Relaxed structures: R-3m SnSb2Te4(0001) on P3121 Te(10-10)

10 cells of SnSb2Te4(0001) on 6 of Te(10-10), with [10-10] along [1-21-3]; the film is strained by +1.9% and −3.7% in the plane and +1.3% along its normal. The learned potential PET-MAD placed the film on the substrate, for up to three pairs of terminations. DFT then relaxed up to 6 Å on each side of the interface, with the rest of the substrate held and the rest of the film rigid, and the same atoms of each slab alone.

The strained slab of R-3m SnSb2Te4(0001) alone (40 Sb, 20 Sn and 80 Te atoms), relaxed in r2SCAN+rVV10:
140
Lattice="4.4666 5.9503 0 -17.8663 11.9007 0 0 0 40.32" pbc="T T F"
Te -0.966 0.719 7.445
Te -4.542 3.103 7.447
Te -0.519 4.887 7.449
Te -8.115 5.484 7.446
Te -4.093 7.269 7.448
Te -11.689 7.86 7.447
Te -7.669 9.648 7.447
Te -15.258 10.242 7.446
Te -11.24 12.024 7.449
Te -14.815 14.411 7.447
Sb 0.553 2.675 9.126
Sb -3.02 5.058 9.125
Sb 1.003 6.843 9.124
Sb -6.592 7.437 9.125
Sb -2.574 9.224 9.126
Sb -10.166 9.813 9.126
Sb -6.147 11.601 9.126
Sb -13.741 12.199 9.126
Sb -9.72 13.981 9.125
Sb -13.29 16.363 9.126
Te -1.927 2.844 11.125
Te 2.093 4.629 11.124
Te -5.501 5.225 11.126
Te -1.48 7.009 11.123
Te -9.074 7.601 11.125
Te -5.055 9.387 11.126
Te -12.647 9.983 11.124
Te -8.628 11.77 11.125
Te -16.222 12.366 11.125
Te -12.201 14.15 11.126
Sn -0.819 0.615 13.017
Sn -4.393 2.995 13.017
Sn -0.373 4.78 13.017
Sn -7.966 5.375 13.017
Sn -3.946 7.16 13.017
Sn -11.539 7.755 13.017
Sn -7.519 9.541 13.017
Sn -15.112 10.136 13.017
Sn -11.092 11.921 13.017
Sn -14.666 14.301 13.017
Te 0.682 2.589 14.921
Te -2.891 4.969 14.921
Te 1.129 6.754 14.921
Te -6.464 7.349 14.921
Te -2.445 9.134 14.921
Te -10.038 9.729 14.921
Te -6.018 11.515 14.921
Te -13.611 12.11 14.921
Te -9.591 13.895 14.921
Te -13.164 16.275 14.921
Sb -1.829 2.781 16.917
Sb 2.191 4.566 16.917
Sb -5.402 5.162 16.917
Sb -1.382 6.947 16.917
Sb -8.976 7.542 16.917
Sb -4.956 9.327 16.917
Sb -12.549 9.922 16.917
Sb -8.529 11.707 16.917
Sb -16.122 12.302 16.917
Sb -12.102 14.087 16.917
Te -0.768 0.577 18.59
Te -4.341 2.957 18.59
Te -0.321 4.742 18.59
Te -7.914 5.337 18.59
Te -3.894 7.122 18.59
Te -11.488 7.717 18.59
Te -7.467 9.502 18.59
Te -15.061 10.098 18.59
Te -11.041 11.883 18.59
Te -14.614 14.263 18.59
Te 0.615 2.639 21.728
Te -2.958 5.019 21.728
Te 1.062 6.804 21.728
Te -6.531 7.4 21.728
Te -2.512 9.185 21.728
Te -10.105 9.78 21.728
Te -6.085 11.565 21.728
Te -13.678 12.16 21.728
Te -9.658 13.945 21.728
Te -13.231 16.325 21.728
Sb -1.895 2.814 23.404
Sb 2.125 4.599 23.404
Sb -5.468 5.194 23.404
Sb -1.448 6.979 23.404
Sb -9.041 7.574 23.404
Sb -5.021 9.36 23.404
Sb -12.614 9.955 23.404
Sb -8.594 11.74 23.404
Sb -16.188 12.335 23.404
Sb -12.168 14.12 23.404
Te -0.834 0.627 25.4
Te -4.408 3.007 25.4
Te -0.388 4.792 25.4
Te -7.981 5.388 25.4
Te -3.961 7.173 25.4
Te -11.554 7.768 25.4
Te -7.534 9.553 25.4
Te -15.127 10.148 25.4
Te -11.107 11.933 25.4
Te -14.681 14.313 25.4
Sn 0.669 2.599 27.305
Sn -2.904 4.979 27.305
Sn 1.116 6.764 27.305
Sn -6.477 7.359 27.305
Sn -2.457 9.144 27.305
Sn -10.05 9.739 27.305
Sn -6.03 11.524 27.305
Sn -13.623 12.119 27.305
Sn -9.604 13.904 27.305
Sn -13.177 16.284 27.305
Te -1.803 2.756 29.195
Te 2.217 4.541 29.195
Te -5.376 5.136 29.195
Te -1.356 6.921 29.195
Te -8.949 7.516 29.195
Te -4.929 9.301 29.195
Te -12.523 9.896 29.195
Te -8.503 11.681 29.195
Te -16.096 12.276 29.195
Te -12.076 14.061 29.195
Sb -0.708 0.536 31.194
Sb -4.281 2.917 31.194
Sb -0.261 4.702 31.194
Sb -7.854 5.297 31.194
Sb -3.834 7.082 31.194
Sb -11.427 7.677 31.194
Sb -7.407 9.462 31.194
Sb -15.001 10.057 31.194
Sb -10.981 11.842 31.194
Sb -14.554 14.222 31.194
Te 0.813 2.488 32.875
Te -2.76 4.868 32.875
Te 1.259 6.653 32.875
Te -6.334 7.248 32.875
Te -2.314 9.033 32.875
Te -9.907 9.629 32.875
Te -5.887 11.414 32.875
Te -13.48 12.009 32.875
Te -9.46 13.794 32.875
Te -13.034 16.174 32.875
